Relaxed point defects in MoAlO4 (C2/m)

Each is one defect in a periodic cell, named by the atoms that it adds and removes. Nearby atoms may have rearranged, and its site needn't be the most stable one. Unless it was free, the lattice is the bulk crystal's, which may come from another functional.

Mo in place of one O atom (Al16Mo17O63, charge +6), loosely relaxed in r2SCAN:
96
Lattice="9.091 5.7114 -0.02 -9.091 5.7114 0.02 -0.3376 5.7114 9.0933" pbc="T T T"
Mo -0.009 4.149 0.017
Mo 4.549 4.44 0.032
Mo 4.55 6.98 0.03
Mo -0.008 7.275 0.017
O -5.39 5.71 0.831
O 8.145 5.712 0.84
O -0.905 5.712 0.905
O -1.053 2.838 1.029
O 3.48 5.711 1.027
O -5.487 8.471 0.998
O -1.054 8.586 1.027
O 3.598 8.662 0.983
O -3.189 4.299 1.32
O -3.189 7.124 1.32
O 5.83 7.182 1.331
O 1.339 9.976 1.342
O 1.311 4.249 1.396
O -7.75 7.157 1.357
O 1.308 7.173 1.399
O -3.261 9.953 1.351
Al -6.796 5.711 1.857
Al 6.814 5.712 2.132
Al -2.256 5.712 2.188
Al 2.059 5.711 2.332
Al -2.424 8.519 2.329
Al -6.929 8.551 2.326
Al 2.149 8.583 2.319
Al 6.669 8.615 2.309
O 7.56 7.14 3.098
O -1.533 9.996 3.116
O -1.499 4.298 3.198
O 3.028 4.26 3.196
O -1.501 7.128 3.198
O 3.027 7.162 3.197
O -6.248 6.98 3.275
O 2.841 10.154 3.261
O -3.694 5.711 3.467
O 5.411 5.712 3.468
O 0.766 2.867 3.618
O -3.81 8.512 3.611
O 0.758 8.552 3.626
O 5.282 8.624 3.592
O 0.725 5.71 3.673
Mo 4.369 6.999 4.523
Mo -4.721 10.135 4.542
Mo -0.32 10.147 4.492
Mo 1.798 11.427 4.482
Mo -0.326 12.688 4.499
Mo -0.169 4.171 4.562
Mo -4.563 7.042 4.628
Mo -0.183 7.237 4.576
Mo 4.529 10.092 4.607
O -5.611 8.52 5.443
O 3.481 8.613 5.423
O -1.047 5.713 5.473
O 3.329 5.712 5.548
O -1.164 8.498 5.518
O 7.927 8.639 5.492
O -1.227 11.417 5.62
O 3.454 11.424 5.723
O -3.311 7.095 5.934
O 1.176 7.151 5.9
O -7.916 9.985 5.919
O -3.405 9.983 5.91
O 5.778 10.04 5.915
O 1.256 10.077 5.851
O 1.252 12.772 5.85
O -3.402 12.862 5.908
Al 2.115 8.549 6.736
Al -2.36 5.711 6.839
Al -6.975 8.586 6.757
Al -2.515 8.599 6.828
Al -2.512 14.248 6.824
Al 1.945 5.713 6.887
Al -2.578 11.423 6.923
Al 1.986 11.422 7.148
O 2.908 7.136 7.71
O -1.654 7.173 7.714
O -6.182 10 7.73
O 7.439 9.961 7.691
O 2.899 9.944 7.793
O -1.696 9.983 7.759
O -1.693 12.863 7.756
O 2.899 12.902 7.792
O 0.705 8.591 8.033
O 0.708 14.257 8.035
O -3.923 8.569 8.127
O 5.171 8.567 8.104
O 5.253 11.422 8.097
O 0.595 5.712 8.194
O -3.967 11.424 8.197
O 0.582 11.424 8.234
Mo -0.345 7.277 9.064
Mo -4.845 9.865 9.07
Mo -4.835 12.975 9.06
Mo -0.345 15.571 9.064

Mo in place of one O atom (Al16Mo17O63, charge +8), loosely relaxed in r2SCAN:
96
Lattice="9.091 5.7114 -0.02 -9.091 5.7114 0.02 -0.3376 5.7114 9.0933" pbc="T T T"
Mo -0.016 4.165 0.025
Mo 4.552 4.444 0.033
Mo 4.553 6.985 0.03
Mo -0.01 7.253 0.02
O -5.382 5.709 0.823
O -0.96 2.87 0.948
O -0.88 5.711 0.881
O 8.034 5.711 0.941
O -0.959 8.552 0.941
O 3.496 5.713 1.036
O -5.489 8.458 0.997
O 3.591 8.674 0.986
O -3.162 4.295 1.305
O -7.768 7.144 1.327
O -3.161 7.126 1.303
O 5.834 7.199 1.334
O 1.318 9.992 1.316
O 1.31 4.269 1.4
O 1.305 7.154 1.405
O -3.257 9.934 1.352
Al -6.737 5.711 1.899
Al -2.29 5.713 2.213
Al 6.713 5.713 2.229
Al 2.076 5.712 2.35
Al -2.425 8.512 2.328
Al -6.92 8.557 2.323
Al 2.148 8.577 2.326
Al 6.666 8.622 2.311
O 7.561 7.157 3.088
O -1.532 9.98 3.104
O -1.485 4.301 3.176
O 3.03 4.259 3.195
O -1.487 7.129 3.174
O 3.027 7.163 3.198
O -6.263 6.979 3.265
O 2.826 10.155 3.253
O -3.708 5.712 3.469
O 5.395 5.712 3.483
O 0.763 2.863 3.607
O -3.812 8.502 3.613
O 0.749 8.555 3.622
O 5.279 8.634 3.594
O 0.734 5.709 3.696
Mo 4.37 7.018 4.521
Mo -4.72 10.117 4.541
Mo -0.323 10.138 4.489
Mo 1.787 11.428 4.497
Mo -0.339 12.687 4.508
Mo -0.158 4.162 4.553
Mo -4.568 7.043 4.638
Mo -0.185 7.229 4.581
Mo 4.523 10.092 4.616
O -5.615 8.512 5.437
O 3.479 8.621 5.418
O -1.053 5.716 5.477
O 3.345 5.712 5.525
O -1.164 8.493 5.525
O 7.925 8.648 5.496
O -1.243 11.41 5.608
O 3.446 11.425 5.734
O -3.307 7.107 5.942
O 1.179 7.172 5.909
O -7.916 9.968 5.926
O -3.411 9.983 5.909
O 5.782 10.031 5.922
O 1.244 10.076 5.866
O 1.235 12.779 5.862
O -3.405 12.863 5.905
Al 2.119 8.555 6.733
Al -2.393 5.712 6.798
Al 2.043 5.713 6.793
Al -6.971 8.58 6.754
Al -2.518 8.609 6.827
Al -2.513 14.241 6.82
Al -2.597 11.423 6.912
Al 2.007 11.419 7.144
O 2.907 7.149 7.702
O -1.626 7.171 7.737
O -6.184 9.985 7.72
O 7.467 9.966 7.714
O 2.884 9.932 7.809
O -1.703 10.002 7.766
O -1.699 12.847 7.759
O 2.881 12.91 7.806
O 0.703 5.71 8.073
O -3.916 8.563 8.129
O 0.624 8.649 8.124
O 5.181 8.577 8.104
O 5.26 11.425 8.099
O 0.628 14.199 8.125
O -3.985 11.426 8.189
O 0.58 11.425 8.233
Mo -4.827 12.981 9.048
Mo -0.343 6.998 9.065
Mo -4.846 9.862 9.068
Mo -0.344 15.842 9.066

Mo in place of one O atom (Al16Mo17O63, charge +3, atomic moments summing to 0.9 μB), loosely relaxed in r2SCAN:
96
Lattice="9.091 5.7114 -0.02 -9.091 5.7114 0.02 -0.3376 5.7114 9.0933" pbc="T T T"
Mo -0.048 4.15 0.018
Mo 4.546 4.437 0.035
Mo 4.545 6.99 0.036
Mo -0.048 7.27 0.018
O -5.477 5.712 0.899
O 8.148 5.71 0.868
O 3.645 8.612 0.947
O -1.083 2.837 1.036
O -0.927 5.711 0.952
O 3.472 5.713 1.042
O -5.447 8.523 0.968
O -1.084 8.584 1.036
O -7.777 7.171 1.331
O 1.315 9.963 1.309
O -3.21 4.326 1.353
O 1.306 4.258 1.359
O -3.209 7.095 1.353
O 1.305 7.165 1.36
O 5.856 7.154 1.357
O -3.237 9.978 1.378
Al -6.912 5.711 1.883
Al 6.798 5.711 2.137
Al 2.219 2.861 2.221
Al 2.22 8.562 2.22
Al -2.269 5.711 2.26
Al 2.049 5.712 2.33
Al -2.483 8.521 2.331
Al 6.608 8.613 2.31
O 7.621 7.101 3.125
O -1.473 10.03 3.145
O -1.512 4.25 3.223
O 3.028 4.286 3.174
O -6.187 7.039 3.183
O 3.028 7.137 3.173
O -1.512 7.172 3.224
O 2.905 10.094 3.161
O -3.701 5.711 3.53
O 5.449 5.711 3.483
O 0.862 8.584 3.541
O 0.731 5.712 3.64
O -8.229 8.552 3.562
O -3.809 8.571 3.617
O 5.284 8.562 3.598
Mo 4.375 7.014 4.502
Mo -0.289 9.875 4.495
Mo -4.717 10.12 4.522
Mo 2.156 11.42 4.527
Mo -0.289 12.975 4.497
Mo -0.159 4.168 4.563
Mo -4.697 7.002 4.623
Mo -0.159 7.259 4.563
Mo 4.394 10.132 4.603
O -1.06 5.712 5.478
O 3.315 5.711 5.533
O -5.624 8.546 5.474
O 3.467 8.587 5.454
O -1.097 11.423 5.475
O -1.156 14.257 5.649
O -1.154 8.591 5.65
O 1.302 10.094 5.841
O 1.3 12.749 5.838
O -3.307 7.144 5.917
O 1.174 7.177 5.901
O -7.917 9.955 5.921
O -3.395 10.016 5.906
O 5.782 9.991 5.9
O -3.395 12.829 5.906
O 3.553 11.423 5.956
Al -2.446 5.711 6.742
Al -6.969 8.577 6.788
Al -2.608 8.585 6.836
Al 2.122 8.556 6.768
Al 6.482 8.55 6.816
Al -2.471 11.423 6.785
Al 1.935 5.711 6.858
Al 1.947 11.422 7.17
O 2.894 7.115 7.722
O -1.688 7.151 7.729
O -6.198 10.018 7.742
O 7.404 9.985 7.709
O 2.849 9.948 7.838
O -1.7 9.992 7.756
O -1.7 12.854 7.756
O 2.849 12.897 7.835
O 0.679 8.59 8.032
O 0.679 14.253 8.031
O -3.868 11.422 8.11
O 5.25 11.424 8.09
O 0.572 5.711 8.167
O -3.957 8.552 8.172
O 5.134 8.584 8.153
O 0.532 11.422 8.226
Mo -0.39 7.27 9.036
Mo -0.391 15.571 9.036
Mo -4.835 9.995 9.06
Mo -4.836 12.855 9.062

Mo in place of one O atom (Al16Mo17O63, charge +5, atomic moments summing to 0.9 μB), loosely relaxed in r2SCAN:
96
Lattice="9.091 5.7114 -0.02 -9.091 5.7114 0.02 -0.3376 5.7114 9.0933" pbc="T T T"
Mo 0.001 4.184 0.01
Mo -4.36 4.264 0.045
Mo -4.363 7.159 0.045
Mo 0.001 7.237 0.01
Mo -6.544 5.71 0.135
O -0.914 5.71 0.938
O -5.413 8.542 0.925
O 3.678 8.59 0.905
O -0.88 11.422 0.935
O 3.474 5.711 0.984
O -1.066 2.837 1.056
O -1.067 8.584 1.056
O -7.567 6.983 1.278
O 5.869 7.151 1.308
O -3.223 9.981 1.329
O 1.524 10.149 1.26
O 1.329 4.21 1.359
O -3.221 4.344 1.447
O -3.221 7.077 1.446
O 1.328 7.21 1.359
Al 2.323 8.567 2.249
Al -2.261 11.422 2.239
Al -2.207 5.711 2.307
Al 2.088 5.71 2.315
Al -6.768 8.565 2.269
Al 6.64 8.528 2.373
Al -2.451 8.604 2.393
Al 1.98 11.422 2.751
O -6.007 7.071 3.141
O 3.083 10.061 3.123
O -1.479 4.238 3.178
O 3.056 4.298 3.164
O 3.057 7.123 3.163
O 7.569 7.142 3.195
O -1.48 7.184 3.178
O -1.521 9.991 3.214
O 5.42 5.711 3.465
O -8.212 8.5 3.522
O 0.879 8.631 3.502
O -3.608 5.71 3.595
O 0.752 5.71 3.618
O -3.811 8.548 3.643
O 5.281 8.585 3.624
O 0.613 11.422 3.737
Mo -0.167 4.149 4.502
Mo 4.386 7.014 4.508
Mo -0.167 7.272 4.501
Mo -4.705 10.12 4.528
Mo -4.687 7.016 4.599
Mo -0.227 9.847 4.603
Mo 4.404 10.117 4.579
Mo -0.227 12.996 4.602
O -1.053 5.71 5.446
O 3.33 5.711 5.514
O -5.623 8.553 5.476
O 3.468 8.579 5.456
O -1.111 11.421 5.51
O 3.286 11.422 5.545
O -1.248 8.523 5.575
O 7.843 8.61 5.555
O -3.38 7.115 5.93
O 1.176 7.215 5.86
O -7.915 9.917 5.88
O -3.397 10.036 5.896
O 1.119 9.975 5.935
O 5.71 10.016 5.911
O -3.396 12.806 5.896
O 1.119 12.868 5.936
Al 1.875 5.71 6.552
Al -2.438 5.71 6.691
Al 2.094 8.582 6.747
Al 6.46 8.519 6.772
Al -6.996 8.55 6.767
Al -2.631 8.613 6.792
Al -2.438 11.421 6.786
Al 1.898 11.422 6.857
O -1.67 7.13 7.716
O 2.88 9.988 7.734
O 7.422 10.002 7.696
O 2.88 12.856 7.733
O 2.803 7.022 7.794
O -1.677 9.946 7.754
O -6.288 10.111 7.814
O -1.677 12.897 7.754
O 0.598 5.71 8.045
O 5.097 8.563 8.042
O 0.707 8.548 8.113
O -3.995 8.57 8.062
O -3.815 11.422 8.133
O 5.282 11.422 8.055
O 0.708 14.296 8.113
O 0.572 11.422 8.201
Mo -0.483 7.318 9.037
Mo -0.483 15.526 9.037
Mo 4.201 10.151 9.063
Mo 4.201 12.695 9.063

Mo in place of one O atom (Al16Mo17O63, charge +7, atomic moments summing to 0.9 μB), loosely relaxed in r2SCAN:
96
Lattice="9.091 5.7114 -0.02 -9.091 5.7114 0.02 -0.3376 5.7114 9.0933" pbc="T T T"
Mo -0.006 4.156 0.024
Mo 4.551 4.441 0.029
Mo 4.552 6.98 0.028
Mo -0.006 7.269 0.025
O -5.387 5.71 0.821
O 8.152 5.711 0.837
O -0.906 5.712 0.912
O -1.044 2.838 1.026
O 3.486 5.711 1.033
O -5.489 8.476 0.991
O -1.046 8.586 1.026
O 3.597 8.657 0.975
O -3.197 4.303 1.333
O -3.197 7.12 1.334
O 5.834 7.18 1.328
O -3.257 9.954 1.348
O 1.343 9.979 1.339
O 1.316 4.25 1.401
O -7.747 7.154 1.355
O 1.314 7.173 1.404
Al -6.785 5.712 1.855
Al 6.827 5.711 2.125
Al -2.26 5.712 2.189
Al -2.39 2.901 2.3
Al 2.053 5.711 2.33
Al -6.939 8.546 2.325
Al -2.393 8.521 2.302
Al 2.144 8.588 2.314
O 7.553 7.14 3.099
O -1.539 9.995 3.119
O 3.037 4.243 3.211
O -1.524 4.306 3.209
O -1.525 7.118 3.21
O 3.037 7.181 3.212
O -6.251 6.986 3.277
O 2.839 10.149 3.263
O -3.799 5.711 3.512
O 5.405 5.711 3.473
O 0.756 2.871 3.616
O -3.801 8.518 3.594
O 0.751 8.55 3.621
O 5.291 8.616 3.573
O 0.726 5.711 3.673
Mo 4.365 6.97 4.529
Mo -4.725 10.161 4.548
Mo -0.321 10.152 4.496
Mo 1.793 11.425 4.469
Mo -0.325 12.689 4.499
Mo -0.173 4.175 4.568
Mo -4.546 7.146 4.626
Mo -0.181 7.24 4.576
Mo 4.548 9.984 4.603
O 3.472 8.631 5.431
O -1.045 5.712 5.477
O -5.62 8.501 5.452
O -1.164 8.496 5.52
O 7.928 8.64 5.497
O 3.325 5.711 5.555
O -1.237 11.42 5.618
O 3.514 11.423 5.611
O -3.301 7.099 5.927
O 1.176 7.154 5.901
O -7.915 9.981 5.92
O -3.416 9.965 5.9
O 5.787 10.036 5.909
O 1.26 10.083 5.854
O 1.258 12.765 5.854
O -3.414 12.881 5.897
Al -2.35 5.711 6.847
Al -7.003 8.579 6.78
Al -2.497 8.601 6.845
Al 2.088 8.555 6.76
Al -2.494 14.245 6.842
Al 1.933 5.712 6.895
Al -2.569 11.423 6.936
Al 1.963 11.422 7.151
O 2.907 7.14 7.706
O -1.651 7.174 7.716
O -6.183 9.995 7.726
O 7.442 9.96 7.694
O -1.694 9.987 7.76
O 2.905 9.959 7.774
O -1.693 12.86 7.759
O 2.906 12.886 7.774
O 0.703 8.597 8.04
O 0.705 14.25 8.042
O -3.918 8.57 8.126
O 5.175 8.565 8.104
O 5.255 11.422 8.094
O 0.593 5.711 8.195
O -3.967 11.424 8.191
O 0.576 11.424 8.244
Mo -0.339 7.271 9.066
Mo -4.846 9.864 9.065
Mo -4.837 12.977 9.057
Mo -0.339 15.575 9.066

Mo in place of one O atom (Al16Mo17O63, charge +9, atomic moments summing to 0.9 μB), loosely relaxed in r2SCAN:
96
Lattice="9.091 5.7114 -0.02 -9.091 5.7114 0.02 -0.3376 5.7114 9.0933" pbc="T T T"
Mo -0.011 4.175 0.03
Mo 4.554 4.442 0.031
Mo 4.556 6.982 0.028
Mo -0.011 7.242 0.031
O -5.379 5.709 0.815
O -0.954 2.871 0.947
O -0.882 5.712 0.889
O 8.042 5.71 0.942
O -0.956 8.551 0.945
O 3.502 5.712 1.043
O -5.493 8.464 0.989
O 3.59 8.669 0.977
O -3.17 4.301 1.316
O -7.766 7.143 1.326
O -3.171 7.121 1.317
O 5.839 7.198 1.328
O -3.251 9.935 1.348
O 1.321 9.994 1.314
O 1.313 4.271 1.405
O 1.309 7.154 1.409
Al -6.728 5.712 1.897
Al -2.312 5.712 2.23
Al 6.722 5.712 2.226
Al -2.377 2.907 2.286
Al 2.071 5.712 2.349
Al -2.378 8.516 2.287
Al -6.931 8.551 2.321
Al 2.142 8.583 2.319
O 7.556 7.157 3.09
O -1.537 9.979 3.108
O 3.04 4.241 3.21
O -1.509 4.308 3.187
O -1.51 7.119 3.187
O 3.038 7.183 3.213
O -6.266 6.986 3.266
O 2.824 10.15 3.254
O -3.812 5.712 3.515
O 5.391 5.711 3.484
O 0.753 2.869 3.605
O -3.798 8.506 3.591
O 0.743 8.551 3.616
O 5.294 8.628 3.57
O 0.738 5.71 3.698
Mo 4.369 6.989 4.526
Mo -4.721 10.142 4.545
Mo -0.326 10.142 4.497
Mo 1.777 11.428 4.478
Mo -0.336 12.691 4.507
Mo -0.164 4.169 4.56
Mo -4.55 7.153 4.633
Mo -0.184 7.235 4.58
Mo 4.544 9.979 4.61
O 3.465 8.637 5.43
O -1.052 5.715 5.479
O 3.343 5.711 5.532
O -5.629 8.496 5.451
O -1.162 8.49 5.53
O 7.929 8.649 5.503
O -1.253 11.416 5.605
O 3.504 11.424 5.62
O -3.299 7.114 5.937
O 1.178 7.171 5.909
O -7.915 9.966 5.928
O -3.419 9.964 5.898
O 5.791 10.024 5.916
O 1.248 10.081 5.868
O 1.242 12.771 5.867
O -3.415 12.883 5.894
Al -2.385 5.712 6.804
Al 2.033 5.713 6.799
Al -7.013 8.575 6.79
Al -2.499 8.61 6.845
Al 2.08 8.56 6.767
Al -2.494 14.239 6.839
Al -2.59 11.423 6.923
Al 1.993 11.421 7.138
O -1.625 7.171 7.74
O 2.905 7.153 7.699
O -6.185 9.982 7.718
O 7.467 9.967 7.718
O 2.891 9.948 7.791
O -1.701 10.006 7.768
O -1.698 12.843 7.764
O 2.889 12.896 7.79
O 0.701 5.709 8.076
O -3.911 8.565 8.13
O 5.185 8.573 8.105
O 0.625 8.656 8.127
O 5.259 11.423 8.094
O 0.627 14.191 8.131
O -3.986 11.426 8.178
O 0.578 11.424 8.239
Mo -4.83 12.981 9.046
Mo -0.339 6.996 9.068
Mo -4.847 9.86 9.063
Mo -0.339 15.842 9.068

O in place of one Al atom (Al15Mo16O65, charge +1), loosely relaxed in r2SCAN:
96
Lattice="9.091 5.7114 -0.02 -9.091 5.7114 0.02 -0.3376 5.7114 9.0933" pbc="T T T"
Mo -4.572 4.246 0.04
Mo -4.566 7.165 0.034
O -1.026 2.942 0.915
O -5.428 5.709 0.852
O -0.913 5.71 0.887
O -5.476 8.537 0.929
O -1.025 8.478 0.914
O 3.611 8.592 0.911
O 3.499 5.708 1
O -1.027 11.42 0.995
O 1.257 1.672 1.175
O 1.256 9.745 1.175
O 5.853 7.163 1.331
O -3.223 4.295 1.394
O 1.317 4.302 1.363
O -3.222 7.126 1.394
O 1.316 7.116 1.364
O -3.237 9.969 1.352
Al -2.277 5.71 2.26
Al -6.858 8.572 2.282
Al 2.229 8.558 2.266
Al 6.666 8.572 2.331
Al -2.299 11.421 2.32
Al 2.085 5.709 2.354
Al -2.425 8.56 2.351
O 1.554 11.415 2.766
O 7.625 7.17 3.126
O -1.465 9.962 3.146
O -1.45 4.26 3.151
O 3.062 4.317 3.161
O 3.062 7.103 3.161
O -1.45 7.16 3.152
O -5.874 7.332 3.218
O 3.219 9.797 3.198
O -3.638 11.421 3.532
O -3.592 5.71 3.584
O -8.198 8.543 3.568
O 0.891 8.589 3.55
O 0.756 5.71 3.659
O 5.382 8.507 3.662
O -3.71 8.624 3.682
O 0.66 11.422 3.766
Mo -4.741 7.011 4.513
Mo 4.399 7.03 4.539
Mo 4.351 10.12 4.493
Mo -0.169 4.164 4.553
Mo -0.169 7.257 4.554
Mo -0.205 9.842 4.593
Mo -4.693 10.101 4.559
Mo -0.203 13.002 4.591
O -1.081 5.71 5.453
O 3.323 5.71 5.544
O 3.474 8.528 5.482
O -5.617 8.603 5.502
O -1.112 11.421 5.473
O -1.251 8.538 5.579
O 7.842 8.594 5.559
O 3.314 11.421 5.559
O 1.156 7.172 5.908
O -7.934 9.959 5.928
O 1.163 9.969 5.938
O 5.691 9.995 5.937
O 1.163 12.872 5.939
O -3.401 7.134 5.957
O -3.402 10.039 5.964
O -3.4 12.803 5.963
Al -2.457 5.71 6.716
Al 2.116 8.564 6.736
Al 2.01 5.71 6.776
Al -2.611 8.55 6.841
Al -6.975 8.567 6.755
Al 6.482 8.581 6.82
Al -2.469 11.421 6.786
Al 1.942 11.421 6.823
O 2.858 7.139 7.735
O -1.67 7.172 7.746
O -1.691 10.017 7.737
O 7.422 9.959 7.726
O -1.691 12.825 7.736
O -6.232 9.994 7.755
O 2.905 9.982 7.752
O 2.906 12.862 7.752
O 0.663 5.71 8.025
O 0.622 8.684 8.078
O 5.282 11.419 8.081
O 0.623 14.158 8.078
O -3.951 8.631 8.192
O -3.944 11.423 8.205
O 0.582 11.421 8.184
O -3.95 14.213 8.191
Mo -0.311 7.003 9.092
Mo -0.351 9.879 9.076
Mo 4.221 10.154 9.081
Mo 4.221 12.682 9.081
Mo -0.351 12.963 9.076
Mo -0.31 15.84 9.091

O in place of one Al atom (Al15Mo16O65, charge +3), loosely relaxed in r2SCAN:
96
Lattice="9.091 5.7114 -0.02 -9.091 5.7114 0.02 -0.3376 5.7114 9.0933" pbc="T T T"
Mo 0.028 1.277 0.004
Mo -4.565 4.251 0.029
Mo -4.571 7.166 0.035
Mo 0.029 10.143 0.005
O -1.018 2.936 0.906
O -5.421 5.71 0.855
O -0.906 5.708 0.883
O -5.489 8.527 0.922
O -1.017 8.483 0.905
O 3.602 8.605 0.899
O 3.494 5.709 1.004
O -1.04 11.421 1.01
O 1.26 1.645 1.182
O 1.26 9.774 1.183
O -3.219 4.293 1.393
O 1.319 4.298 1.361
O -3.218 7.125 1.393
O 1.317 7.119 1.36
O 5.834 7.149 1.352
O -3.258 9.982 1.373
Al -2.264 5.71 2.239
Al 2.213 8.573 2.246
Al -2.353 2.858 2.27
Al -6.88 8.557 2.265
Al -2.349 8.561 2.266
Al 2.094 5.71 2.361
Al -2.371 11.421 2.367
O 1.623 11.424 2.82
O -1.458 4.26 3.147
O -1.457 7.159 3.147
O 7.589 7.159 3.141
O 3.067 4.3 3.17
O 3.065 7.122 3.168
O 3.244 9.772 3.233
O -1.501 9.972 3.16
O -5.848 7.359 3.254
O 0.879 8.595 3.535
O -3.601 5.709 3.586
O -8.211 8.536 3.557
O 5.416 8.454 3.627
O -3.672 8.674 3.643
O 0.757 5.709 3.654
O -3.771 11.422 3.672
O 0.655 11.421 3.752
Mo -0.17 4.163 4.548
Mo -4.716 6.985 4.528
Mo 4.391 7.234 4.547
Mo -0.17 7.258 4.548
Mo 4.374 10.144 4.507
Mo -0.21 9.844 4.586
Mo -4.697 9.888 4.563
Mo -0.211 12.999 4.587
O -1.094 5.709 5.44
O 3.459 5.711 5.412
O 3.437 8.485 5.517
O -5.654 8.646 5.539
O -1.123 11.421 5.467
O 3.329 11.42 5.543
O -1.245 8.533 5.583
O 7.848 8.598 5.566
O -3.415 7.158 5.943
O 1.182 7.159 5.887
O -7.908 9.972 5.907
O 1.167 9.972 5.93
O 5.676 9.972 5.924
O 1.167 12.869 5.93
O -3.411 10.019 5.957
O -3.41 12.824 5.96
Al -2.436 5.709 6.738
Al 2.061 5.71 6.725
Al -7.058 8.569 6.827
Al 2.033 8.562 6.807
Al -2.48 11.421 6.779
Al 1.929 11.421 6.827
Al -2.577 8.55 6.876
Al 6.511 8.58 6.857
O 2.876 7.126 7.706
O -1.674 7.158 7.743
O -6.215 10.006 7.725
O -1.691 10.018 7.737
O 2.895 9.982 7.747
O 7.417 9.972 7.725
O -1.689 12.822 7.739
O 2.896 12.86 7.745
O 0.671 5.711 8.019
O 0.613 8.677 8.085
O 5.264 11.421 8.065
O 0.615 14.167 8.084
O -3.945 8.617 8.198
O -3.942 11.42 8.196
O 0.578 11.421 8.185
O -3.946 14.224 8.2
Mo -0.347 9.893 9.079
Mo 4.213 10.157 9.079
Mo 4.212 12.683 9.08
Mo -0.344 12.952 9.075

O in place of one Al atom (Al15Mo16O65, charge -1), loosely relaxed in r2SCAN:
96
Lattice="9.091 5.7114 -0.02 -9.091 5.7114 0.02 -0.3376 5.7114 9.0933" pbc="T T T"
Mo -0.005 1.297 0.019
Mo 4.546 4.415 -0.001
Mo 4.545 7.01 -0.001
Mo -0.006 10.125 0.02
O -1.067 2.959 0.905
O -0.929 5.711 0.883
O -1.065 8.462 0.903
O -5.471 8.564 0.922
O 3.62 8.572 0.901
O -5.568 5.711 0.988
O 3.478 5.712 1.018
O 8.023 5.71 0.977
O 1.176 1.706 1.226
O 1.175 9.715 1.226
O -3.226 4.305 1.409
O 1.299 4.315 1.363
O -3.226 7.117 1.408
O 1.3 7.108 1.364
O 5.855 7.133 1.368
O -3.237 10 1.388
O -6.563 5.707 1.856
Al 2.28 8.546 2.22
Al -6.81 8.588 2.24
Al -2.287 5.712 2.274
Al -2.461 8.561 2.347
Al 6.628 8.573 2.328
Al -2.338 11.423 2.324
Al 2.089 5.712 2.353
O 7.615 7.181 3.128
O -1.476 9.953 3.147
O -1.461 4.261 3.156
O 3.06 4.326 3.177
O 3.061 7.096 3.176
O -1.462 7.162 3.157
O -5.922 7.365 3.297
O 3.168 9.767 3.281
O -8.18 8.549 3.544
O 0.911 8.585 3.524
O -3.621 5.711 3.583
O -3.639 11.422 3.57
O 0.753 5.712 3.663
O 5.357 8.519 3.669
O -3.734 8.615 3.687
O 0.673 11.422 3.724
Mo -4.75 7.009 4.539
Mo -0.153 9.893 4.538
Mo 4.341 10.124 4.52
Mo -0.154 12.951 4.538
Mo -0.169 4.143 4.556
Mo 4.384 7.031 4.558
Mo -0.168 7.282 4.555
Mo -4.707 10.102 4.577
O -1.079 5.712 5.449
O 3.479 8.518 5.521
O -5.612 8.614 5.541
O -1.1 11.421 5.453
O 3.315 5.711 5.563
O -1.233 8.582 5.556
O 3.321 11.423 5.59
O -1.231 14.264 5.554
O -3.383 7.137 5.943
O 1.149 7.174 5.926
O -7.941 9.959 5.945
O -3.386 10.033 5.944
O 1.16 9.965 5.936
O 5.708 9.995 5.924
O -3.385 12.811 5.942
O 1.16 12.88 5.937
Al -2.463 5.711 6.726
Al 1.991 5.711 6.795
Al -6.974 8.567 6.796
Al 2.117 8.567 6.776
Al 6.47 8.579 6.833
Al -2.436 11.423 6.752
Al 1.944 11.423 6.844
Al -2.623 8.554 6.853
O 2.848 7.128 7.742
O -1.65 7.174 7.727
O -1.662 10.01 7.714
O 2.867 10.013 7.749
O 7.44 9.962 7.707
O -1.663 12.837 7.713
O 2.867 12.833 7.748
O -6.243 10.006 7.763
O 0.659 5.71 8.073
O 0.621 8.67 8.103
O -3.803 11.424 8.081
O 5.283 11.423 8.084
O 0.62 14.175 8.104
O -3.952 8.568 8.197
O 5.139 8.567 8.175
O 0.555 11.424 8.186
Mo -0.361 9.877 9.082
Mo -4.855 10.11 9.084
Mo -4.857 12.738 9.085
Mo -0.359 12.964 9.08
